Relaxed point defects in HfNb2C3 (C2/m)

Each is one defect in a periodic cell, named by the atoms that it adds and removes. Nearby atoms may have rearranged, and its site needn't be the most stable one. Unless it was free, the lattice is the bulk crystal's, which may come from another functional.

One C vacancy (C35Hf12Nb24), relaxed in r2SCAN:
71
Lattice="0 9.6051 0 6.4681 -4.8025 5.2377 3.6935 0 -10.4725" pbc="T T T"
C 4.612 6.372 -9.155
C 4.626 0.013 -9.137
Nb 2.806 0.019 -7.878
Nb 2.789 6.393 -7.88
Nb 5.51 7.991 -7.87
Nb 5.602 1.494 -7.794
Nb 5.606 4.884 -7.797
C 6.446 0.009 -6.579
C 3.702 1.596 -6.575
C 6.462 3.207 -6.577
C 3.691 4.797 -6.593
C 6.458 6.379 -6.568
C 3.694 8.014 -6.564
Hf 7.392 -1.6 -5.253
Hf 4.625 3.2 -5.264
Nb 4.596 0.015 -5.211
Hf 1.852 1.595 -5.233
Hf 7.382 1.613 -5.213
Nb 1.85 4.809 -5.237
Nb 7.385 4.799 -5.197
Hf 4.602 6.403 -5.228
C 8.313 -3.201 -3.909
C 5.534 -1.593 -3.907
C 2.779 -0.005 -3.895
C 8.331 -0.012 -3.903
C 5.532 1.594 -3.908
C 2.766 3.215 -3.909
C 8.303 3.215 -3.898
C 5.548 4.801 -3.892
C 2.765 6.4 -3.91
Nb 9.147 -1.615 -2.567
Nb 0.956 0.01 -2.627
Nb 6.486 0.008 -2.632
Nb 3.693 1.598 -2.617
Nb 6.438 3.189 -2.599
Nb 3.69 4.807 -2.62
Nb 0.946 6.398 -2.628
Nb 6.476 6.395 -2.628
Nb 3.692 7.996 -2.609
C 7.411 -1.597 -1.339
C 4.606 -0.004 -1.345
C 1.853 1.596 -1.318
C 7.395 1.593 -1.327
C 4.612 3.211 -1.302
C 1.834 4.8 -1.335
C 7.373 4.799 -1.343
C 4.622 6.395 -1.326
C 1.864 8.015 -1.331
Hf 5.558 -1.602 -0.019
Nb 2.753 0.017 0.034
Hf 5.543 1.593 0.011
Hf 2.822 3.2 -0.043
Hf 8.315 3.202 -0.012
Nb 5.529 4.809 0.033
Hf 2.76 6.396 0.01
Hf 0.014 8.012 0.005
C 6.466 -3.211 1.327
C 3.702 -1.59 1.319
C 6.482 0 1.34
C 3.687 1.602 1.33
C 6.464 3.216 1.33
C 3.703 4.794 1.346
Nb 4.631 -3.185 2.603
Nb 7.376 -1.612 2.643
Nb 4.64 -0.015 2.6
Nb 4.612 3.18 2.639
C 5.557 -1.591 3.917
C 5.552 1.591 3.919
C 5.541 4.815 3.909
Hf 6.44 -3.247 5.192
Nb 6.415 0.091 5.155
